Relaxed structures: F-43m YNiBi(110) on Fm-3m MgO(100)

3 cells of YNiBi(110) on 10 of MgO(100), with [001] along [01-3]; the film is strained by +2.9% and −2.9% in the plane and +0.5% along its normal. The learned potential PET-MAD placed the film on the substrate, for up to three pairs of terminations. DFT then relaxed up to 6 Å on each side of the interface, with the rest of the substrate held and the rest of the film rigid, and the same atoms of each slab alone.

The interface (30 Bi, 90 Mg, 30 Ni, 90 O and 30 Y atoms), relaxed in r2SCAN+rVV10:
270
Lattice="2.9591 5.9181 0 -11.8363 5.9181 0 0 0 53.76" pbc="T T F"
O -1.482 1.479 6.631
Mg -2.962 2.959 6.647
Mg -0.003 2.959 6.647
O -7.4 4.438 6.631
O -4.441 4.438 6.631
O -1.482 4.438 6.631
O 1.477 4.438 6.631
Mg -8.88 5.918 6.647
Mg -5.921 5.918 6.647
Mg -2.962 5.918 6.647
Mg -0.003 5.918 6.647
Mg 2.956 5.918 6.647
O -10.359 7.397 6.631
O -7.4 7.397 6.631
O -4.441 7.397 6.631
O -1.482 7.397 6.631
Mg -8.88 8.877 6.647
Mg -5.921 8.877 6.647
Mg -2.962 8.877 6.647
O -7.4 10.357 6.631
Mg -1.482 1.479 8.736
Mg -7.4 4.439 8.736
Mg -4.441 4.439 8.736
Mg -1.482 4.439 8.736
Mg 1.477 4.439 8.736
Mg -10.359 7.397 8.736
Mg -7.4 7.397 8.736
Mg -4.441 7.397 8.736
Mg -1.482 7.398 8.736
Mg -7.4 10.357 8.736
O -2.962 2.958 8.754
O -0.003 2.958 8.754
O -8.88 5.918 8.754
O -5.921 5.918 8.754
O -2.962 5.918 8.754
O -0.003 5.918 8.754
O 2.956 5.918 8.754
O -8.88 8.877 8.754
O -5.921 8.877 8.754
O -2.962 8.877 8.754
O -1.481 1.479 10.848
Mg -2.961 2.959 10.83
Mg -0.002 2.959 10.83
O -7.4 4.438 10.848
O -4.44 4.438 10.848
O -1.481 4.438 10.848
O 1.478 4.438 10.848
Mg -8.879 5.918 10.83
Mg -5.92 5.918 10.83
Mg -2.961 5.918 10.83
Mg -0.002 5.918 10.83
Mg 2.957 5.918 10.83
O -10.359 7.397 10.848
O -7.4 7.397 10.848
O -4.44 7.397 10.848
O -1.481 7.397 10.848
Mg -8.879 8.877 10.83
Mg -5.92 8.877 10.83
Mg -2.961 8.877 10.83
O -7.4 10.356 10.848
O 0 0 12.93
Mg -1.48 1.48 12.93
O -5.918 2.959 12.93
O -2.959 2.959 12.93
O 0 2.959 12.93
Mg -7.398 4.439 12.93
Mg -4.439 4.439 12.93
Mg -1.48 4.439 12.93
Mg 1.479 4.439 12.93
O -8.877 5.918 12.93
O -5.918 5.918 12.93
O -2.959 5.918 12.93
O 0 5.918 12.93
Mg -10.357 7.398 12.93
Mg -7.398 7.398 12.93
Mg -4.439 7.398 12.93
Mg -1.479 7.398 12.93
O -8.877 8.877 12.93
O -5.918 8.877 12.93
Mg -7.398 10.357 12.93
Mg 0 0 15.023
O -1.48 1.48 15.023
Mg -5.918 2.959 15.023
Mg -2.959 2.959 15.023
Mg 0 2.959 15.023
O -7.398 4.439 15.023
O -4.439 4.439 15.023
O -1.48 4.439 15.023
O 1.479 4.439 15.023
Mg -8.877 5.918 15.023
Mg -5.918 5.918 15.023
Mg -2.959 5.918 15.023
Mg 0 5.918 15.023
O -10.357 7.398 15.023
O -7.398 7.398 15.023
O -4.439 7.398 15.023
O -1.479 7.398 15.023
Mg -8.877 8.877 15.023
Mg -5.918 8.877 15.023
O -7.398 10.357 15.023
O 0 0 17.115
Mg -1.48 1.48 17.115
O -5.918 2.959 17.115
O -2.959 2.959 17.115
O 0 2.959 17.115
Mg -7.398 4.439 17.115
Mg -4.439 4.439 17.115
Mg -1.48 4.439 17.115
Mg 1.479 4.439 17.115
O -8.877 5.918 17.115
O -5.918 5.918 17.115
O -2.959 5.918 17.115
O 0 5.918 17.115
Mg -10.357 7.398 17.115
Mg -7.398 7.398 17.115
Mg -4.439 7.398 17.115
Mg -1.479 7.398 17.115
O -8.877 8.877 17.115
O -5.918 8.877 17.115
Mg -7.398 10.357 17.115
O -1.472 1.469 19.216
Mg 0 2.947 19.214
Mg -2.959 2.957 19.211
O -7.404 4.448 19.225
O -4.448 4.442 19.206
O -1.472 4.428 19.204
O 1.488 4.427 19.207
Mg -11.829 5.916 19.223
Mg -8.88 5.918 19.229
Mg -5.916 5.925 19.218
Mg -2.961 5.918 19.206
Mg -0.003 5.912 19.209
O -10.354 7.394 19.231
O -7.404 7.407 19.218
O -4.447 7.406 19.21
O -1.474 7.392 19.204
Mg -8.874 8.874 19.218
Mg -5.917 8.886 19.224
Mg -2.964 8.877 19.216
O -7.398 10.357 19.235
Mg -1.488 1.461 21.316
O -2.956 2.951 21.285
O 0.026 2.967 21.332
Mg -4.449 4.424 21.302
Mg -1.481 4.412 21.303
Mg 1.483 4.43 21.259
Mg -7.383 4.459 21.336
O -2.958 5.915 21.254
O 0.012 5.869 21.312
O 2.935 5.888 21.343
O -5.926 5.963 21.334
Mg -7.396 7.405 21.291
Mg -4.439 7.412 21.325
Mg -1.473 7.407 21.299
O -5.939 8.869 21.349
O -2.965 8.874 21.298
O -8.857 5.948 21.357
Mg -10.356 7.381 21.363
O -8.881 8.878 21.378
Mg -7.404 10.372 21.37
O -1.516 1.452 23.331
O -4.405 4.453 23.348
Mg -2.951 5.895 23.251
Mg -0.076 2.893 23.424
O -1.488 4.433 23.422
O -7.363 4.465 23.356
Mg -0.036 5.942 23.412
O -10.336 7.409 23.418
O -1.497 7.351 23.361
Mg -5.847 8.957 23.436
O -7.446 10.358 23.419
Mg -2.975 2.943 23.475
Mg -5.887 2.96 23.481
Mg -5.872 5.878 23.488
O -4.406 7.382 23.478
Mg -8.893 8.883 23.503
Mg 0.008 0.034 23.567
Mg -8.906 5.893 23.556
O 1.385 4.386 23.902
O -7.319 7.479 23.872
Y 1.051 4.159 26.234
Y -7.103 7.771 26.196
Bi -0.538 1.209 26.438
Bi -4.513 3.146 26.423
Bi -8.5 4.894 26.455
Y -3.075 6.133 26.52
Ni -1.784 3.652 26.578
Ni -9.71 7.497 26.562
Ni -5.783 5.499 26.727
Bi -8.918 9.031 28.647
Y -2.517 2.164 28.697
Bi -0.99 5.103 28.655
Ni 1.663 5.535 28.706
Y -10.415 6.073 28.73
Bi -5.057 7.087 28.728
Ni -2.317 7.479 28.716
Ni -6.283 9.459 28.745
Y -6.494 4.068 28.769
Bi -0.579 1.107 30.998
Bi -4.51 3.074 31.011
Ni -1.789 3.591 31.004
Y 0.924 4.08 30.969
Bi -8.482 5.042 31.014
Ni -5.749 5.556 31.028
Y -3.029 6.042 30.975
Ni -9.7 7.533 31.01
Y -7.004 8.02 31.001
Y -2.537 2.117 33.282
Y -6.483 4.09 33.282
Bi -1.066 5.055 33.282
Ni 1.646 5.555 33.283
Y -10.428 6.062 33.282
Bi -5.011 7.027 33.282
Ni -2.299 7.528 33.283
Bi -8.956 9 33.282
Ni -6.245 9.501 33.283
Bi -0.572 1.109 35.565
Bi -4.518 3.082 35.565
Ni -1.806 3.582 35.567
Y 0.915 4.09 35.566
Bi -8.463 5.055 35.565
Ni -5.751 5.555 35.567
Y -3.03 6.062 35.566
Ni -9.697 7.528 35.567
Y -6.976 8.035 35.566
Y -2.537 2.117 37.849
Y -6.483 4.09 37.849
Bi -1.066 5.055 37.849
Y -10.428 6.062 37.849
Bi -5.011 7.027 37.849
Bi -8.956 9 37.849
Ni 1.646 5.555 37.851
Ni -2.299 7.528 37.851
Ni -6.245 9.501 37.851
Bi -0.572 1.109 40.133
Bi -4.518 3.082 40.133
Ni -1.806 3.582 40.135
Y 0.915 4.09 40.133
Bi -8.463 5.055 40.133
Ni -5.751 5.555 40.135
Y -3.03 6.062 40.133
Ni -9.697 7.528 40.135
Y -6.976 8.035 40.133
Y -2.537 2.117 42.417
Y -6.483 4.09 42.417
Bi -1.066 5.055 42.417
Ni 1.646 5.555 42.419
Y -10.428 6.062 42.417
Bi -5.011 7.027 42.417
Ni -2.299 7.528 42.419
Bi -8.956 9 42.417
Ni -6.245 9.501 42.419
Bi -0.564 1.132 44.707
Bi -4.509 3.105 44.707
Ni -1.807 3.576 44.75
Y 0.912 4.083 44.725
Bi -8.455 5.078 44.707
Ni -5.753 5.549 44.75
Y -3.033 6.056 44.725
Ni -9.698 7.522 44.75
Y -6.979 8.029 44.725
Ni 1.628 5.513 46.779
Ni -2.317 7.486 46.779
Ni -6.263 9.458 46.779
Y -2.546 2.104 46.975
Y -6.491 4.077 46.975
Y -10.436 6.049 46.975
Bi -1.04 5.105 47.127
Bi -4.985 7.078 47.127
Bi -8.931 9.051 47.127

The strained slab of F-43m YNiBi(110) alone (30 Bi, 30 Ni and 30 Y atoms), relaxed in r2SCAN+rVV10:
90
Lattice="2.9591 5.9181 0 -11.8363 5.9181 0 0 0 34.56" pbc="T T F"
Bi -0.569 1.095 6.848
Bi -4.514 3.067 6.848
Bi -8.46 5.04 6.848
Y 0.899 4.031 7.046
Y -3.047 6.004 7.046
Y -6.992 7.977 7.046
Ni -1.814 3.536 7.242
Ni -5.759 5.509 7.242
Ni -9.704 7.482 7.242
Y -2.542 2.081 9.257
Y -6.488 4.054 9.257
Bi -1.056 5.052 9.298
Ni 1.619 5.472 9.268
Y -10.433 6.026 9.257
Bi -5.002 7.024 9.298
Ni -2.326 7.444 9.268
Bi -8.947 8.997 9.298
Ni -6.272 9.417 9.268
Bi -0.579 1.075 11.561
Bi -4.525 3.048 11.561
Ni -1.806 3.552 11.587
Y 0.907 4.047 11.57
Bi -8.47 5.021 11.561
Ni -5.752 5.525 11.587
Y -3.038 6.02 11.57
Ni -9.697 7.497 11.587
Y -6.984 7.992 11.57
Y -2.542 2.083 13.853
Y -6.488 4.056 13.853
Bi -1.071 5.021 13.852
Ni 1.641 5.521 13.854
Y -10.433 6.029 13.853
Bi -5.016 6.994 13.852
Ni -2.304 7.494 13.854
Bi -8.961 8.967 13.852
Ni -6.25 9.467 13.854
Bi -0.577 1.076 16.136
Bi -4.523 3.049 16.136
Ni -1.811 3.549 16.138
Y 0.91 4.056 16.137
Bi -8.468 5.021 16.136
Ni -5.756 5.521 16.138
Y -3.035 6.029 16.137
Ni -9.702 7.494 16.138
Y -6.981 8.002 16.137
Y -2.542 2.083 18.42
Y -6.488 4.056 18.42
Bi -1.071 5.021 18.42
Ni 1.641 5.521 18.422
Y -10.433 6.029 18.42
Bi -5.016 6.994 18.42
Ni -2.304 7.494 18.422
Bi -8.961 8.967 18.42
Ni -6.25 9.467 18.422
Bi -0.577 1.076 20.704
Bi -4.523 3.049 20.704
Ni -1.811 3.549 20.706
Y 0.91 4.056 20.704
Bi -8.468 5.021 20.704
Ni -5.756 5.521 20.706
Y -3.035 6.029 20.704
Ni -9.702 7.494 20.706
Y -6.981 8.002 20.704
Y -2.542 2.083 22.988
Y -6.488 4.056 22.988
Bi -1.071 5.021 22.988
Ni 1.641 5.521 22.989
Y -10.433 6.029 22.988
Bi -5.016 6.994 22.988
Ni -2.304 7.494 22.989
Bi -8.961 8.967 22.988
Ni -6.25 9.467 22.989
Bi -0.569 1.099 25.278
Bi -4.514 3.071 25.278
Ni -1.812 3.543 25.321
Y 0.907 4.05 25.296
Bi -8.46 5.044 25.278
Ni -5.758 5.516 25.321
Y -3.038 6.022 25.296
Ni -9.703 7.488 25.321
Y -6.984 7.995 25.296
Ni 1.623 5.479 27.35
Ni -2.322 7.452 27.35
Ni -6.268 9.425 27.35
Y -2.551 2.07 27.546
Y -6.496 4.043 27.546
Y -10.441 6.016 27.546
Bi -1.045 5.072 27.698
Bi -4.99 7.045 27.698
Bi -8.936 9.017 27.698
